Relaxed structures: Fm-3m YP(100) on P212121 Ag2GeO3(001)

6 cells of YP(100) on 3 of Ag2GeO3(001), with [011] along [110]; the film is strained by +4.8% and −4.3% in the plane and +0.1% along its normal. The learned potential PET-MAD placed the film on the substrate, for up to three pairs of terminations. DFT then relaxed up to 6 Å on each side of the interface, with the rest of the substrate held and the rest of the film rigid, and the same atoms of each slab alone.

The interface (60 Ag, 30 Ge, 90 O, 30 P and 30 Y atoms), relaxed in r2SCAN+rVV10:
240
Lattice="4.6517 6.9306 0 -9.3033 6.9306 0 0 0 51.84" pbc="T T F"
O -8.188 6.432 6.538
O -3.536 6.432 6.538
O 1.116 6.432 6.538
Ag -7.013 8.126 7.172
Ag -2.361 8.126 7.172
Ag 2.29 8.126 7.172
Ag -0.046 2.594 7.933
Ag -4.698 9.525 7.933
Ag -0.046 9.525 7.933
O -5.495 4.724 8.033
O -0.843 4.724 8.033
Ge -4.335 6.095 7.991
Ge 0.316 6.095 7.991
O -5.495 11.655 8.033
Ge -4.335 13.026 7.991
O -0.502 0.563 8.648
O -5.153 7.494 8.648
O -0.502 7.494 8.648
O -2.651 2.812 8.934
O -7.303 9.742 8.934
O -2.651 9.742 8.934
Ge -2.032 4.372 9.335
Ge 2.62 4.372 9.335
Ge -2.032 11.303 9.335
O -3.243 5.654 9.372
O 1.409 5.654 9.372
O -3.243 12.584 9.372
Ag -6.518 7.731 10.22
Ag -1.866 7.731 10.22
Ag 2.786 7.731 10.22
O -1.332 4.382 10.955
O -5.984 11.313 10.955
O -1.332 11.313 10.955
Ag 0.125 2.71 11.165
Ag -4.527 9.64 11.165
Ag 0.125 9.64 11.165
Ag -4.667 6.12 11.605
Ag -0.016 6.12 11.605
Ag -4.667 13.051 11.605
O -7.904 7.906 11.817
O -3.252 7.906 11.817
O 1.399 7.906 11.817
Ag -2.747 4.347 12.718
Ag 1.905 4.347 12.718
Ag -2.747 11.278 12.718
O -1.286 2.278 13.396
Ge -7.084 7.832 13.363
Ge -2.432 7.832 13.363
Ge 2.22 7.832 13.363
O -5.938 9.209 13.396
O -1.286 9.209 13.396
O -6.29 6.319 13.622
O -1.638 6.319 13.622
O 3.014 6.319 13.622
O -3.964 4.077 14.447
O 0.688 4.077 14.447
O -3.964 11.008 14.447
Ge -0.106 2.564 14.707
O -8.264 8.118 14.673
O -3.612 8.118 14.673
O 1.039 8.118 14.673
Ge -4.758 9.494 14.707
Ge -0.106 9.494 14.707
Ag -5.073 6.049 15.351
Ag -0.421 6.049 15.351
Ag -5.073 12.979 15.351
O -0.927 2.49 16.252
O -5.578 9.421 16.252
O -0.927 9.421 16.252
Ag -2.413 4.202 16.402
Ag 2.239 4.202 16.402
Ag -2.413 11.133 16.402
Ag -6.891 7.667 16.912
Ag -2.239 7.667 16.912
Ag 2.413 7.667 16.912
O -3.725 5.955 17.061
O 0.927 5.955 17.061
O -3.725 12.886 17.061
Ag 0.421 2.583 17.963
Ag -4.231 9.514 17.963
Ag 0.421 9.514 17.963
O -5.691 4.653 18.641
O -1.039 4.653 18.641
Ge -4.545 6.029 18.607
Ge 0.106 6.029 18.607
O -5.691 11.583 18.641
Ge -4.546 12.96 18.607
O -0.688 0.612 18.866
O -5.34 7.543 18.866
O -0.688 7.542 18.866
O -3.014 2.853 19.692
O 1.638 2.853 19.692
O -3.014 9.784 19.692
O -3.365 5.743 19.917
O 1.286 5.743 19.917
O -3.365 12.674 19.917
Ge -2.22 4.367 19.951
Ge 2.432 4.367 19.951
Ge -2.22 11.297 19.951
Ag -6.556 7.812 20.596
Ag -1.905 7.812 20.596
Ag 2.747 7.812 20.596
O -1.399 4.44 21.497
O -6.051 11.371 21.497
O -1.399 11.371 21.497
Ag 0.087 2.728 21.646
Ag -4.565 9.659 21.646
Ag 0.087 9.659 21.646
Ag -4.739 6.194 22.156
Ag -0.087 6.194 22.156
Ag -4.739 13.124 22.156
O -7.904 7.906 22.306
O -3.252 7.906 22.306
O 1.399 7.906 22.306
Ag -2.747 4.347 23.207
Ag 1.905 4.347 23.207
Ag -2.747 11.278 23.207
O -1.286 2.278 23.885
Ge -7.084 7.832 23.852
Ge -2.432 7.832 23.852
Ge 2.22 7.832 23.852
O -5.938 9.209 23.885
O -1.286 9.209 23.885
O -6.29 6.319 24.111
O -1.638 6.319 24.111
O 3.014 6.319 24.111
O -3.964 4.077 24.936
O 0.688 4.077 24.936
O -3.964 11.008 24.936
Ge -0.106 2.564 25.195
O -8.264 8.118 25.162
O -3.612 8.118 25.162
O 1.039 8.118 25.162
Ge -4.758 9.494 25.195
Ge -0.106 9.494 25.195
Ag -5.073 6.049 25.84
Ag -0.421 6.049 25.84
Ag -5.073 12.979 25.84
O -0.955 2.456 26.718
O -1.055 9.409 26.662
O -5.525 9.452 26.764
Ag -2.459 11.237 26.831
Ag -2.401 4.181 26.88
Ag 2.218 4.261 26.855
Ag -2.19 7.623 27.405
O -3.654 5.962 27.516
Ag 2.416 7.628 27.533
Ag -6.739 7.695 27.469
O -3.687 13.064 27.549
O 0.819 5.997 27.672
Ag 0.249 9.383 28.299
Ag 0.485 2.477 28.352
Ag -4.106 9.503 28.478
O -5.718 4.716 28.927
O -5.587 11.62 28.948
Ge -4.444 5.968 29.086
Ge -4.471 13.018 29.108
O -0.923 4.39 29.155
Ge 0.1 5.871 29.264
O -0.692 0.589 29.525
O -5.085 7.504 29.534
O -3.043 2.438 29.845
O -0.759 7.265 29.834
O -7.375 9.596 29.933
O -2.766 9.812 30.219
Ge -2.252 3.922 30.251
Ge 2.621 4.23 30.278
O -3.246 5.39 30.264
Ge -2.061 11.383 30.401
O -3.251 12.73 30.379
O 1.375 5.496 30.464
Ag -6.57 7.573 31.377
Ag 3.237 7.415 31.566
Ag 0.196 8.662 31.561
Ag -4.222 8.996 31.609
O -5.619 4.814 31.672
Ag -1.957 6.814 31.712
O -5.723 11.152 31.696
Ag 0.576 2.59 31.761
O -1.595 3.673 31.82
P -5.41 8.149 33.644
Y -5.076 5.241 33.663
Y -1.88 3.045 33.849
Y -5.756 11.084 33.809
P 3.106 7.061 33.923
P 0.055 9.289 33.91
P 0.842 3.529 34.024
P -2.332 5.98 33.965
Y 0.399 6.431 33.988
P -3.098 11.643 34.046
Y -8.135 7.531 34.077
Y -2.64 8.814 34.099
P -5.006 5.306 36.748
P -1.91 2.997 36.782
Y 0.813 3.564 36.787
Y -2.315 5.857 36.767
P 0.418 6.453 36.759
Y 3.119 7.021 36.781
P -8.102 7.607 36.793
Y -5.393 8.178 36.786
P -2.684 8.76 36.805
Y 0.058 9.377 36.77
P -5.79 11.059 36.791
Y -3.069 11.646 36.787
Y -1.907 2.987 39.608
P 0.806 3.564 39.608
Y -5.009 5.297 39.608
P -2.295 5.875 39.608
Y 0.418 6.452 39.608
P 3.132 7.03 39.608
Y -8.11 7.607 39.608
P -5.396 8.185 39.608
Y -2.683 8.762 39.608
P 0.031 9.34 39.608
Y -5.784 11.072 39.608
P -3.07 11.65 39.608
P -1.909 2.99 42.423
P -5.01 5.3 42.423
P 0.416 6.455 42.423
P -8.112 7.611 42.423
P -2.685 8.766 42.423
P -5.786 11.076 42.423
Y 0.805 3.567 42.453
Y -2.296 5.877 42.453
Y 3.13 7.032 42.453
Y -5.398 8.188 42.453
Y 0.029 9.343 42.453
Y -3.072 11.653 42.453
Y -1.908 2.99 45.173
Y -5.009 5.3 45.173
Y 0.418 6.455 45.173
Y -8.11 7.61 45.173
Y -2.683 8.765 45.173
Y -5.785 11.076 45.173
P 0.807 3.568 45.299
P -2.295 5.878 45.299
P 3.132 7.033 45.299
P -5.396 8.188 45.299
P 0.031 9.343 45.299
P -3.07 11.653 45.299

The strained slab of Fm-3m YP(100) alone (30 P and 30 Y atoms), relaxed in r2SCAN+rVV10:
60
Lattice="4.6517 6.9306 0 -9.3033 6.9306 0 0 0 25.6" pbc="T T F"
P 0.81 3.569 7.108
P -2.292 5.88 7.108
P 3.135 7.035 7.108
P -5.393 8.19 7.108
P 0.034 9.345 7.108
P -3.067 11.655 7.108
Y -1.905 2.991 7.234
Y -5.006 5.302 7.234
Y 0.421 6.457 7.234
Y -8.107 7.612 7.234
Y -2.68 8.767 7.234
Y -5.781 11.077 7.234
P -1.906 2.992 9.984
Y 0.808 3.568 9.954
P -5.007 5.303 9.984
Y -2.293 5.878 9.954
P 0.42 6.458 9.984
Y 3.134 7.033 9.954
P -8.108 7.613 9.984
Y -5.394 8.188 9.954
P -2.681 8.768 9.984
Y 0.033 9.343 9.954
P -5.782 11.078 9.984
Y -3.068 11.653 9.954
Y -1.903 2.989 12.8
P 0.81 3.566 12.8
Y -5.004 5.299 12.8
P -2.291 5.877 12.8
Y 0.423 6.454 12.8
P 3.136 7.032 12.8
Y -8.105 7.609 12.8
P -5.392 8.187 12.8
Y -2.679 8.764 12.8
P 0.035 9.342 12.8
Y -5.78 11.075 12.8
P -3.066 11.652 12.8
P -1.905 2.992 15.616
Y 0.809 3.569 15.646
P -5.006 5.302 15.616
Y -2.292 5.879 15.646
P 0.421 6.457 15.616
Y 3.135 7.034 15.646
P -8.107 7.612 15.616
Y -5.393 8.19 15.646
P -2.68 8.768 15.616
Y 0.033 9.345 15.646
P -5.782 11.078 15.616
Y -3.068 11.655 15.646
Y -1.904 2.992 18.366
Y -5.005 5.302 18.366
Y 0.422 6.457 18.366
Y -8.106 7.612 18.366
Y -2.679 8.768 18.366
Y -5.78 11.078 18.366
P 0.811 3.57 18.492
P -2.29 5.88 18.492
P 3.137 7.035 18.492
P -5.392 8.19 18.492
P 0.035 9.345 18.492
P -3.066 11.655 18.492
